Relaxed structures from a DFT study of a Si dangling bond (backed by one Ge, one O and one Si) near the interface of HfO2/SiO2 on Si0.75Ge0.25(001) strained to Si

They can include metastable forms and reference structures, such as a clean host or a free molecule. Learned potentials proposed many of the starting structures, and made any amorphous part.

A reaction's end (Ge22H6Hf33O130Si100), relaxed in r2SCAN:
291
Lattice="10.8885 0 0 0 10.8885 0 1.0626 -0.3853 38.1647" pbc="T T T"
O 2.843 2.768 0.078
O 8.313 8.137 0.126
Si 4.049 3.866 0.222
Si 9.478 9.273 0.2
Si 1.595 1.752 0.327
Si 2 7.06 0.293
Si 4.071 9.391 0.276
Si 7.207 6.983 0.401
Si 7.504 1.805 0.486
Si 9.145 3.574 0.484
Ge 2.829 0.059 1.538
Si 0.246 8.141 1.498
Si 8.516 0.054 1.633
Si 5.678 2.777 1.606
Si 3.072 5.509 1.637
Ge 5.59 8.184 1.627
Ge 8.305 5.392 1.732
Ge 0.068 2.757 1.763
Si 4.296 1.378 2.934
Ge 1.559 4.214 2.995
Si 9.81 6.792 2.959
Si 1.522 9.524 2.966
Ge 7.022 9.616 2.967
Si 6.917 4.093 3.131
Si 4.338 6.809 3.107
Si 9.768 1.295 3.172
Ge 8.404 8.162 4.345
Si 5.615 0.045 4.369
Ge 2.934 2.738 4.354
Si 8.346 2.714 4.423
Si 0.204 5.51 4.432
Si 2.914 8.203 4.365
Si 0.26 -0.043 4.465
Si 5.652 5.475 4.51
Si 1.589 1.37 5.799
Si 6.977 1.369 5.751
Si 4.259 4.108 5.781
Si 9.735 4.096 5.773
Si 7.044 6.832 5.82
Si 1.57 6.857 5.751
Si 9.744 9.521 5.771
Si 4.288 9.551 5.763
Ge 8.358 0.004 7.132
Ge 5.613 2.721 7.14
Si 2.968 0.044 7.16
Si 0.208 2.734 7.153
Ge 2.907 5.485 7.158
Si 8.412 5.472 7.165
Ge 11.074 8.15 7.166
Si 5.658 8.197 7.159
Si 9.738 1.371 8.522
Si 1.539 4.109 8.541
Ge 7 4.122 8.537
Si 4.317 6.824 8.541
Ge 1.574 9.569 8.539
Si 4.292 1.375 8.58
Si 9.731 6.794 8.591
Si 7.012 9.534 8.556
Si 5.692 0.03 9.921
Si 11.04 0.003 9.906
Ge 8.359 2.7 9.946
Si 2.942 2.799 9.892
Si 5.633 5.474 9.94
Si 8.368 8.175 9.931
Si 11.096 5.446 9.953
Ge 2.963 8.175 9.957
Si 1.55 1.403 11.131
Si 4.297 4.124 11.345
Si 9.701 4.109 11.289
Si 1.563 6.806 11.333
Si 6.997 6.824 11.284
Si 9.702 9.531 11.339
Si 4.38 9.565 11.281
Si 6.998 1.341 11.388
Ge 2.963 0.114 12.496
Ge 11.054 2.658 12.556
Si 5.642 2.735 12.736
Si 2.982 5.541 12.717
Ge 8.327 5.46 12.704
Ge 5.705 8.198 12.733
Si 11.093 8.175 12.69
Si 8.339 -0.043 12.773
Ge 1.556 4.079 13.899
Si 1.665 9.604 13.869
Si 4.284 1.345 14.065
Si 9.758 1.284 14.052
Si 9.74 6.826 14.094
Si 6.948 4.084 14.154
Si 4.268 6.943 14.177
Ge 7.052 9.521 14.344
H 1.533 7.078 14.896
Si 2.632 2.5 15.233
Si 0.546 0.164 15.296
Si 8.629 2.88 15.302
Si 10.84 5.125 15.258
Si 3.313 8.827 15.354
Si 5.096 10.461 15.397
Si 5.833 5.758 15.452
H 1.602 6.849 15.604
Si 8.255 7.82 15.632
O 1.558 1.373 15.741
O 9.727 4.015 15.762
O 7.068 6.733 15.899
H 0.634 5.597 16.465
O 3.057 3.292 16.586
O 8.119 2.121 16.66
O 11.193 10.23 16.703
H 5.348 0.02 16.796
O 2.541 8.723 16.838
O 5.096 5.413 16.869
O 8.906 8.06 17.127
Si 1.29 9.361 17.68
O 6.467 3.549 18.022
Si 2.587 3.36 18.131
Si 7.836 2.69 18.15
O 10.006 5.883 18.2
O 1.06 3.945 18.255
Si 5.304 4.645 18.27
O 11.252 8.201 18.334
Si 9.798 7.482 18.362
O 9.216 3.43 18.625
O 2.684 1.879 18.749
O 3.821 4.205 18.795
Si 10.487 4.453 18.818
O 1.921 10.254 18.872
O 7.414 1.505 19.142
O 5.942 5.562 19.446
Si 2.053 0.752 19.702
O 9.025 7.756 19.79
O 0.56 1.294 20.069
O 6.657 10.065 20.149
Si 7.521 0.541 20.42
O 10.709 4.683 20.391
O 9.121 0.259 20.592
O 2.919 0.562 21.047
Si 6.375 5.179 20.962
Si 10.378 1.031 21.225
O 7.818 4.519 21.238
Si 9.192 7.987 21.389
Hf 5.987 8.793 21.477
O 5.27 4.149 21.594
O 6.372 6.652 21.665
O 7.073 1.198 21.819
O 3.238 5.749 21.825
O 10.355 8.952 21.764
Hf 9.699 4.45 22.002
O 4.135 8.222 22.042
O 10.009 2.405 22.08
O 9.312 6.57 22.233
O 7.847 8.561 22.214
O 2.841 3.132 22.331
O 1.536 7.688 22.317
Si 3.877 4.357 22.353
O 11.033 0.274 22.503
Si 3.001 7.176 22.532
O 5.381 10.269 22.742
Hf 3.139 1.025 22.957
O 11.281 4.806 23.31
Hf 0.684 9.227 23.295
Hf 7.572 6.628 23.49
O 2.576 9.945 23.457
Hf 6.568 0.839 23.704
O 4.894 1.951 23.749
O 1.579 1.804 23.9
O 3.829 4.593 24.011
O 6.459 5 23.977
Hf 10.423 1.529 24.127
O 8.848 4.856 24.113
O 8.396 1.972 24.177
O 3.336 7.198 24.208
O 5.87 7.607 24.197
Hf 1.835 3.819 24.336
Hf 4.428 9.184 24.29
O 11.452 7.818 24.827
Hf 10.42 6.022 24.897
O 8.72 7.442 24.946
O 10.625 10.589 24.898
Hf 5.03 5.914 25.143
O 6.21 10.135 25.057
O 3.707 0.328 25.221
Hf 7.491 3.598 25.174
O 10.988 3.066 25.421
O 1.37 5.47 25.63
O 6.569 1.66 25.714
Hf 4.531 2.189 25.887
O 2.706 3.001 26.061
O 5.577 4.002 26.089
Hf 2.147 7.306 26.172
O 3.706 8.762 26.192
O 6.69 6.261 26.482
O 3.751 6.012 26.668
O 8.591 9.758 26.684
O 9.777 5.983 26.77
Hf 6.807 -0.258 26.922
Hf 8.287 7.575 26.943
O 1.444 0.764 27.009
O 1.271 9.108 27.031
Hf 10.51 10.407 26.953
O 7.986 3.746 27.066
Hf 3.009 10.462 27.066
O 9.913 1.44 27.192
Hf 0.928 2.703 27.318
O 4.681 0.876 27.515
O 6.484 8.801 27.717
Hf 6.499 4.904 28.051
O 1.935 6.891 28.232
O 9.963 7.934 28.179
O 7.257 1.119 28.354
O 10.379 3.902 28.361
Hf 8.867 2.483 28.537
O 2.231 3.778 28.479
O 4.895 3.653 28.609
Hf 3.368 5.458 28.652
O 8.011 6.161 28.707
Hf 9.944 5.842 28.911
O 5.214 6.373 29.008
O 2.76 9.708 29.028
O 10.608 10.321 29.035
Hf 0.823 8.499 29.138
Hf 5.588 1.868 29.363
O 0.914 1.854 29.506
Hf 5.756 8.313 29.549
O 7.288 3.457 29.561
O 5.401 10.469 29.818
O 3.72 1.493 30.055
O 11.057 6.924 30.273
O 9.267 1.869 30.432
Hf 2.347 2.955 30.359
O 2.896 5.098 30.539
O 7.373 8.19 30.526
Hf 10.889 0.477 30.745
Hf 3.598 10.348 30.679
O 9.526 4.655 30.892
O 4.392 8.454 31.046
O 0.907 9.348 31.046
O 5.84 2.493 31.395
Hf 7.918 3.231 31.552
O 1.937 0.843 31.759
O 1.042 3.675 31.809
Si 10.564 4.49 32.111
Si 7.699 8.391 32.095
O 3.489 3.365 32.23
O 7.062 4.917 32.225
Hf 11.152 7.855 32.3
O 9.869 0.081 32.435
O 2.38 7.198 32.417
O 9.159 7.829 32.363
O 7.449 9.939 32.465
Hf 2.5 5.17 32.615
Si 4.821 2.587 32.67
O 7.793 1.692 32.785
O 11.221 5.799 32.78
O 6.486 7.578 32.91
O 3.201 9.823 32.857
O 4.252 1.102 33.04
Si 8.395 0.233 33.077
Si 2.738 0.462 33.146
O 4.711 5.929 33.094
Hf 4.041 7.937 33.117
O 9.74 3.572 33.208
Si 6.361 5.924 33.242
O 5.431 3.308 34.001
O 11.188 8.71 34.089
O 1.914 0.768 34.464
O 2.426 5.175 34.577
O 8.248 0.048 34.7
O 7.173 5.825 34.655
Si 9.964 3.42 34.87
O 3.403 7.589 34.973
O 11.493 2.872 35.204
O 8.773 2.492 35.41
O 9.626 4.9 35.411
O 9.247 7.457 35.393
O 3.475 2.533 35.478
Si 5.102 2.786 35.529
Si 10.747 8.124 35.519
Si 1.943 1.952 35.581
Si 8.477 6.047 35.61
Si 2.426 6.427 35.598
Si 7.791 1.224 35.709
O 6.179 1.551 35.664
O 11.807 6.958 35.879
O 5.439 3.783 36.778
O 10.809 9.2 36.767
O 1.849 1.264 37.045
O 2.837 5.854 37.067
O 7.865 5.971 37.113
O 8.116 0.76 37.213
H 5.786 9.578 37.234
H 10.706 3.626 37.331
O 4.019 7.907 37.966

A reaction's end (Ge22H6Hf33O130Si100), relaxed in r2SCAN:
291
Lattice="10.8885 0 0 0 10.8885 0 1.0626 -0.3853 38.1647" pbc="T T T"
O 2.846 2.769 0.079
O 8.315 8.139 0.126
Si 4.052 3.866 0.222
Si 9.48 9.274 0.2
Si 1.598 1.752 0.328
Si 2.002 7.061 0.293
Si 4.074 9.393 0.278
Si 7.209 6.984 0.401
Si 7.507 1.806 0.486
Si 9.148 3.575 0.484
Ge 2.832 0.06 1.539
Si 0.248 8.143 1.498
Si 8.519 0.056 1.635
Si 5.681 2.779 1.607
Si 3.075 5.51 1.638
Ge 5.592 8.185 1.629
Ge 8.308 5.394 1.731
Ge 0.071 2.758 1.764
Si 4.299 1.379 2.936
Ge 1.562 4.215 2.996
Si 9.813 6.794 2.96
Si 1.525 9.525 2.967
Ge 7.025 9.618 2.968
Si 6.921 4.095 3.132
Si 4.34 6.81 3.108
Si 9.771 1.297 3.174
Ge 8.408 8.164 4.346
Si 5.618 0.046 4.371
Ge 2.937 2.74 4.355
Si 8.35 2.718 4.425
Si 0.207 5.512 4.433
Si 2.917 8.204 4.367
Si 0.264 -0.042 4.466
Si 5.656 5.476 4.511
Si 1.594 1.37 5.801
Si 6.98 1.372 5.752
Si 4.264 4.109 5.782
Si 9.739 4.099 5.777
Si 7.047 6.834 5.821
Si 1.572 6.857 5.754
Si 9.748 9.523 5.772
Si 4.291 9.552 5.766
Ge 8.363 0.009 7.132
Ge 5.615 2.721 7.144
Si 2.972 0.045 7.164
Si 0.215 2.735 7.155
Ge 2.912 5.485 7.159
Si 8.415 5.476 7.169
Si 5.663 8.198 7.162
Ge 11.075 8.151 7.169
Si 9.743 1.374 8.525
Si 1.549 4.106 8.543
Ge 7.003 4.123 8.539
Si 4.322 6.824 8.543
Ge 1.575 9.569 8.542
Si 4.297 1.373 8.586
Si 9.73 6.801 8.598
Si 7.017 9.541 8.555
Si 5.7 0.031 9.928
Si 11.043 0.005 9.911
Ge 8.364 2.703 9.947
Si 2.948 2.794 9.901
Si 11.102 5.445 9.945
Si 5.636 5.471 9.943
Si 8.367 8.191 9.938
Ge 2.967 8.177 9.957
Si 1.554 1.398 11.14
Si 9.708 4.115 11.284
Si 1.568 6.799 11.325
Si 6.99 6.837 11.28
Si 4.383 9.566 11.284
Si 7.009 1.344 11.395
Si 4.311 4.114 11.355
Si 9.702 9.545 11.354
Ge 2.974 0.113 12.508
Ge 11.049 2.655 12.556
Si 2.978 5.526 12.711
Ge 8.343 5.49 12.684
Ge 5.685 8.189 12.746
Si 11.102 8.172 12.676
Si 8.343 -0.022 12.802
Si 5.667 2.733 12.756
Ge 1.561 4.062 13.895
Si 1.665 9.581 13.855
Si 4.3 1.337 14.084
Si 9.764 1.317 14.089
Si 6.99 4.117 14.138
Si 9.749 6.85 14.086
Si 4.245 6.906 14.188
Ge 7.036 9.52 14.347
Si 2.641 2.489 15.241
Si 10.917 5.206 15.243
Si 0.561 0.147 15.273
Si 8.69 2.984 15.323
Si 3.269 8.76 15.357
Si 5.059 10.415 15.403
Si 5.848 5.755 15.452
Si 8.255 7.838 15.633
O 1.6 1.326 15.736
O 9.812 4.098 15.814
O 7.07 6.747 15.902
H 0.798 5.818 16.347
O 8.061 2.266 16.648
O 3.029 3.299 16.595
O 11.204 10.153 16.641
H 5.301 -0.048 16.812
O 2.503 8.621 16.838
O 5.123 5.388 16.867
O 8.898 8.101 17.128
H 10.613 1.803 17.561
H 10.282 1.153 17.67
Si 1.289 9.339 17.668
Si 2.543 3.397 18.134
O 6.363 3.499 18.147
Si 7.789 2.731 18.172
O 1.002 3.959 18.226
O 10.015 5.929 18.155
Si 5.257 4.664 18.297
Si 9.781 7.517 18.367
O 11.224 8.25 18.396
O 9.132 3.531 18.655
O 2.663 1.931 18.778
O 3.748 4.284 18.795
Si 10.446 4.503 18.807
O 1.948 10.289 18.803
O 7.474 1.465 19.102
O 5.911 5.598 19.453
Si 2.059 0.756 19.69
O 8.996 7.752 19.796
O 0.566 1.265 20.089
O 6.656 10.06 20.139
Si 7.525 0.534 20.408
O 10.69 4.732 20.378
O 9.119 0.241 20.613
O 2.93 0.546 21.031
Si 6.366 5.19 20.96
Si 10.375 1.021 21.236
O 7.808 4.53 21.235
Si 9.183 7.989 21.394
Hf 5.984 8.793 21.47
O 5.265 4.152 21.585
O 6.368 6.657 21.674
O 7.058 1.209 21.793
O 3.233 5.748 21.825
O 10.355 8.946 21.76
Hf 9.693 4.453 21.993
O 4.134 8.221 22.047
O 10.013 2.408 22.071
O 9.303 6.573 22.239
O 7.841 8.568 22.219
O 2.838 3.128 22.319
Si 3.872 4.354 22.347
O 1.534 7.686 22.318
O 11.022 0.269 22.518
Si 2.998 7.174 22.533
O 5.378 10.269 22.733
Hf 3.135 1.021 22.943
O 11.276 4.803 23.304
Hf 0.68 9.223 23.296
Hf 7.566 6.628 23.495
O 2.572 9.945 23.452
Hf 6.566 0.842 23.686
O 4.888 1.946 23.737
O 1.577 1.803 23.893
O 3.826 4.586 24.006
O 6.454 4.997 23.976
Hf 10.421 1.528 24.133
O 8.844 4.854 24.11
O 8.394 1.97 24.165
O 3.333 7.194 24.208
O 5.866 7.605 24.205
Hf 1.831 3.817 24.33
Hf 4.427 9.183 24.286
O 11.449 7.816 24.827
Hf 10.417 6.02 24.893
O 8.718 7.442 24.947
O 10.626 10.588 24.905
O 6.211 10.138 25.045
Hf 5.025 5.91 25.142
O 3.705 0.324 25.216
Hf 7.487 3.595 25.172
O 10.988 3.066 25.421
O 1.368 5.469 25.624
O 6.565 1.661 25.699
Hf 4.527 2.185 25.875
O 2.703 3 26.057
O 5.573 3.999 26.089
Hf 2.145 7.304 26.172
O 3.704 8.76 26.188
O 6.689 6.258 26.48
O 3.747 6.01 26.668
O 8.59 9.757 26.682
O 9.777 5.982 26.768
Hf 6.806 -0.256 26.911
Hf 8.286 7.574 26.942
O 1.445 0.762 27.011
O 1.271 9.107 27.031
Hf 10.509 10.403 26.956
O 7.984 3.744 27.062
Hf 3.009 10.461 27.064
O 9.913 1.438 27.189
Hf 0.93 2.702 27.317
O 4.68 0.879 27.509
O 6.48 8.804 27.711
Hf 6.499 4.904 28.05
O 1.933 6.889 28.231
O 9.964 7.935 28.175
O 7.255 1.121 28.345
O 10.379 3.901 28.359
Hf 8.866 2.482 28.534
O 2.232 3.777 28.478
O 4.894 3.658 28.614
Hf 3.37 5.458 28.653
O 8.013 6.161 28.706
Hf 9.945 5.842 28.908
O 5.214 6.377 29.005
O 2.762 9.706 29.026
O 10.609 10.321 29.038
Hf 0.825 8.498 29.138
Hf 5.588 1.867 29.36
O 0.913 1.855 29.506
Hf 5.756 8.316 29.545
O 7.29 3.456 29.559
O 5.401 10.472 29.816
O 3.719 1.494 30.052
O 11.056 6.925 30.272
O 9.266 1.867 30.429
Hf 2.347 2.955 30.358
O 2.894 5.099 30.539
O 7.374 8.193 30.522
Hf 10.89 0.478 30.745
Hf 3.598 10.349 30.677
O 9.528 4.653 30.891
O 4.394 8.457 31.045
O 0.911 9.348 31.046
O 5.842 2.491 31.393
Hf 7.919 3.23 31.55
O 1.938 0.844 31.758
O 1.044 3.673 31.81
Si 10.566 4.49 32.11
Si 7.7 8.392 32.092
O 3.492 3.366 32.227
O 7.063 4.916 32.224
Hf 11.154 7.855 32.299
O 9.871 0.081 32.435
O 2.382 7.198 32.416
O 9.161 7.831 32.36
O 7.451 9.94 32.464
Hf 2.502 5.17 32.615
Si 4.824 2.587 32.669
O 7.795 1.693 32.785
O 11.223 5.799 32.778
O 6.489 7.578 32.906
O 3.203 9.824 32.856
O 4.254 1.103 33.039
Si 8.396 0.233 33.077
Si 2.74 0.462 33.146
O 4.713 5.929 33.093
Hf 4.044 7.937 33.115
O 9.742 3.572 33.208
Si 6.363 5.925 33.24
O 5.433 3.308 34
O 11.19 8.71 34.088
O 1.916 0.768 34.464
O 2.428 5.176 34.578
O 8.25 0.049 34.7
O 7.176 5.826 34.653
Si 9.966 3.421 34.87
O 3.406 7.59 34.972
O 11.495 2.873 35.205
O 8.776 2.492 35.41
O 9.627 4.901 35.411
O 9.25 7.457 35.393
O 3.477 2.534 35.478
Si 5.105 2.787 35.528
Si 10.749 8.125 35.519
Si 1.945 1.953 35.582
Si 8.479 6.048 35.609
Si 2.429 6.428 35.598
Si 7.793 1.224 35.71
O 6.181 1.552 35.663
O 11.81 6.959 35.88
O 5.441 3.783 36.778
O 10.812 9.201 36.767
O 1.851 1.265 37.046
O 2.841 5.855 37.067
O 7.867 5.973 37.112
O 8.118 0.761 37.214
H 5.79 9.58 37.236
H 10.71 3.627 37.332
O 4.022 7.909 37.967

A reaction's end (Ge22H6Hf33O130Si100), relaxed in r2SCAN:
291
Lattice="10.8885 0 0 0 10.8885 0 1.0626 -0.3853 38.1647" pbc="T T T"
O 2.825 2.759 0.081
O 8.293 8.129 0.128
Si 4.031 3.856 0.222
Si 9.459 9.264 0.199
Si 1.576 1.742 0.327
Si 1.982 7.052 0.293
Si 4.053 9.384 0.278
Si 7.187 6.974 0.4
Si 7.486 1.796 0.486
Si 9.126 3.566 0.484
Ge 2.81 0.051 1.541
Si 0.227 8.132 1.498
Si 8.498 0.045 1.634
Si 5.66 2.768 1.607
Si 3.054 5.501 1.637
Ge 5.571 8.175 1.628
Ge 8.286 5.383 1.732
Ge 0.05 2.748 1.764
Si 4.277 1.369 2.936
Ge 1.54 4.206 2.994
Si 9.791 6.784 2.96
Si 1.503 9.516 2.968
Ge 7.003 9.608 2.967
Si 6.899 4.085 3.133
Si 4.318 6.801 3.108
Si 9.749 1.287 3.173
Ge 8.385 8.154 4.345
Si 5.596 0.036 4.371
Ge 2.915 2.731 4.354
Si 8.328 2.707 4.425
Si 0.185 5.502 4.432
Si 2.894 8.194 4.367
Si 5.633 5.467 4.512
Si 0.241 10.837 4.468
Si 1.571 1.362 5.801
Si 6.959 1.362 5.752
Si 4.241 4.1 5.783
Si 9.717 4.09 5.777
Si 1.549 6.848 5.753
Si 7.024 6.825 5.821
Si 4.269 9.543 5.766
Si 9.724 9.514 5.772
Ge 8.339 -0.003 7.135
Ge 5.595 2.712 7.142
Si 2.949 0.037 7.163
Si 11.081 2.727 7.157
Ge 2.888 5.476 7.16
Si 8.393 5.467 7.168
Ge 11.052 8.142 7.168
Si 5.64 8.189 7.163
Si 9.719 1.365 8.524
Si 1.525 4.099 8.547
Ge 6.982 4.115 8.538
Si 4.299 6.814 8.543
Ge 1.552 9.562 8.539
Si 4.276 1.365 8.584
Si 9.706 6.793 8.597
Si 6.991 9.53 8.561
Si 5.673 0.023 9.932
Si 11.019 -0.004 9.908
Ge 8.34 2.695 9.947
Si 2.931 2.787 9.899
Si 11.077 5.441 9.949
Si 5.615 5.463 9.943
Si 8.343 8.176 9.942
Ge 2.944 8.169 9.953
Si 1.536 1.389 11.131
Si 9.683 4.106 11.285
Si 1.543 6.8 11.325
Si 6.967 6.821 11.289
Si 4.354 9.556 11.287
Si 6.983 1.338 11.395
Si 4.292 4.107 11.356
Si 9.678 9.537 11.351
Ge 2.939 0.099 12.509
Ge 11.039 2.651 12.544
Si 2.958 5.526 12.702
Ge 8.313 5.465 12.698
Ge 5.663 8.183 12.749
Si 11.077 8.172 12.681
Si 8.318 -0.032 12.796
Si 5.643 2.724 12.764
Ge 1.545 4.064 13.885
Si 1.626 9.586 13.877
Si 4.269 1.323 14.078
Si 9.751 1.309 14.063
Si 9.725 6.839 14.08
Si 6.964 4.091 14.17
Si 4.217 6.902 14.187
Ge 7.016 9.515 14.349
Si 2.621 2.494 15.232
Si 10.901 5.202 15.235
Si 0.526 0.167 15.301
Si 8.697 2.954 15.323
Si 3.238 8.759 15.356
Si 5.035 10.407 15.402
Si 5.818 5.751 15.454
Si 8.235 7.824 15.627
O 1.549 1.367 15.743
O 9.8 4.09 15.8
O 7.042 6.744 15.893
H 0.783 5.81 16.34
O 3.046 3.294 16.579
O 8.174 2.17 16.661
O 11.169 10.237 16.709
H 5.272 -0.052 16.811
O 2.457 8.639 16.83
O 5.09 5.415 16.878
O 8.881 8.067 17.123
Si 1.255 9.354 17.683
O 6.455 3.533 18.005
Si 2.573 3.364 18.124
Si 7.845 2.709 18.152
O 1.05 3.963 18.238
O 10.021 5.902 18.16
Si 5.296 4.626 18.266
Si 9.768 7.49 18.364
O 11.199 8.243 18.385
O 9.205 3.468 18.646
O 2.666 1.886 18.744
O 3.81 4.201 18.792
Si 10.485 4.482 18.811
O 1.945 10.252 18.84
O 7.434 1.514 19.131
H 5.059 8.441 19.282
O 5.936 5.533 19.448
H 5.021 7.721 19.509
Si 2.048 0.744 19.689
O 8.98 7.729 19.789
O 11.436 1.267 20.053
O 6.653 10.096 20.145
Si 7.515 0.563 20.423
O 10.703 4.722 20.384
O 9.108 0.261 20.607
O 2.911 0.551 21.036
Si 6.359 5.155 20.972
Si 10.375 1.026 21.223
O 7.805 4.505 21.245
Si 9.159 7.976 21.386
Hf 5.955 8.781 21.425
O 5.251 4.124 21.592
O 6.338 6.633 21.664
O 7.053 1.232 21.81
O 3.237 5.744 21.823
O 10.324 8.94 21.761
Hf 9.694 4.451 21.995
O 10.017 2.407 22.07
O 4.127 8.218 22.116
O 9.285 6.564 22.235
O 7.804 8.548 22.192
O 2.814 3.123 22.322
O 1.523 7.678 22.309
Si 3.858 4.34 22.351
O 11.028 0.266 22.498
Si 2.981 7.158 22.551
O 5.368 10.262 22.716
Hf 3.116 1.011 22.953
O 11.268 4.806 23.308
Hf 0.662 9.214 23.29
Hf 7.543 6.616 23.49
O 2.549 9.938 23.454
Hf 6.545 0.83 23.686
O 4.87 1.94 23.738
O 1.563 1.796 23.902
O 3.811 4.573 24.009
O 6.441 4.982 23.977
Hf 10.408 1.518 24.125
O 8.832 4.842 24.107
O 8.383 1.957 24.169
O 3.306 7.166 24.223
O 5.851 7.581 24.222
Hf 1.815 3.809 24.338
Hf 4.419 9.162 24.266
O 11.431 7.804 24.821
Hf 10.397 6.011 24.897
O 8.696 7.427 24.945
O 10.606 10.575 24.892
O 6.192 10.121 25.039
O 3.687 0.32 25.211
Hf 7.476 3.582 25.171
Hf 5.01 5.892 25.151
O 10.968 3.055 25.419
O 1.346 5.456 25.635
O 6.549 1.646 25.698
Hf 4.511 2.174 25.878
O 2.687 2.991 26.062
O 5.56 3.985 26.09
Hf 2.128 7.293 26.17
O 3.684 8.751 26.176
O 6.672 6.241 26.488
O 3.73 5.997 26.673
O 8.572 9.743 26.678
O 9.753 5.969 26.769
Hf 6.787 -0.271 26.906
Hf 8.266 7.56 26.942
Hf 10.491 10.392 26.948
O 1.425 0.75 27.003
O 1.25 9.093 27.026
O 7.967 3.728 27.064
Hf 2.991 10.448 27.053
O 9.895 1.426 27.186
Hf 0.911 2.69 27.317
O 4.662 0.862 27.507
O 6.461 8.791 27.711
Hf 6.481 4.887 28.054
O 1.918 6.88 28.234
O 9.944 7.919 28.177
O 7.236 1.104 28.343
O 10.359 3.886 28.36
Hf 8.847 2.465 28.532
O 2.21 3.766 28.481
O 4.875 3.64 28.614
Hf 3.35 5.446 28.655
O 7.993 6.145 28.712
Hf 9.925 5.828 28.909
O 5.196 6.361 29.009
O 2.743 9.695 29.018
O 10.59 10.308 29.031
Hf 11.693 8.485 29.134
Hf 5.569 1.849 29.36
O 0.896 1.84 29.504
Hf 5.736 8.303 29.544
O 7.271 3.439 29.56
O 5.38 10.459 29.818
O 3.699 1.48 30.052
O 11.037 6.912 30.272
O 9.248 1.852 30.429
Hf 2.328 2.942 30.358
O 2.876 5.085 30.541
O 7.354 8.183 30.521
Hf 10.87 0.463 30.741
Hf 3.574 10.334 30.673
O 9.508 4.639 30.892
O 4.371 8.442 31.043
O 0.894 9.335 31.042
O 5.823 2.475 31.394
Hf 7.9 3.215 31.549
O 1.918 0.831 31.758
O 1.025 3.66 31.811
Si 10.546 4.476 32.111
Si 7.681 8.379 32.091
O 3.473 3.352 32.229
O 7.043 4.901 32.224
Hf 11.135 7.842 32.295
O 9.852 0.066 32.433
O 2.362 7.184 32.416
O 9.142 7.817 32.358
O 7.432 9.926 32.468
Hf 2.483 5.156 32.616
Si 4.804 2.573 32.669
O 7.777 1.679 32.786
O 11.203 5.786 32.778
O 6.469 7.564 32.905
O 3.182 9.81 32.855
O 4.234 1.09 33.043
Si 8.379 0.219 33.077
Si 2.72 0.449 33.145
O 4.694 5.916 33.094
Hf 4.024 7.924 33.112
O 9.724 3.559 33.21
Si 6.344 5.911 33.239
O 5.414 3.294 34.001
O 11.17 8.696 34.086
O 1.896 0.756 34.463
O 2.408 5.163 34.579
O 8.234 0.036 34.701
O 7.156 5.813 34.652
Si 9.947 3.409 34.871
O 3.386 7.578 34.971
O 11.476 2.86 35.207
O 8.756 2.481 35.413
O 9.608 4.888 35.413
O 9.23 7.445 35.393
O 3.458 2.52 35.479
Si 5.085 2.774 35.528
Si 10.73 8.113 35.517
Si 1.926 1.94 35.581
Si 8.46 6.036 35.609
Si 2.409 6.417 35.597
Si 7.775 1.212 35.709
O 6.162 1.539 35.664
O 11.791 6.948 35.88
O 5.422 3.77 36.778
O 10.79 9.19 36.765
O 1.832 1.252 37.046
O 2.821 5.845 37.067
O 7.847 5.962 37.112
O 8.098 0.749 37.214
H 5.768 9.572 37.237
H 10.689 3.618 37.333
O 4.001 7.901 37.968
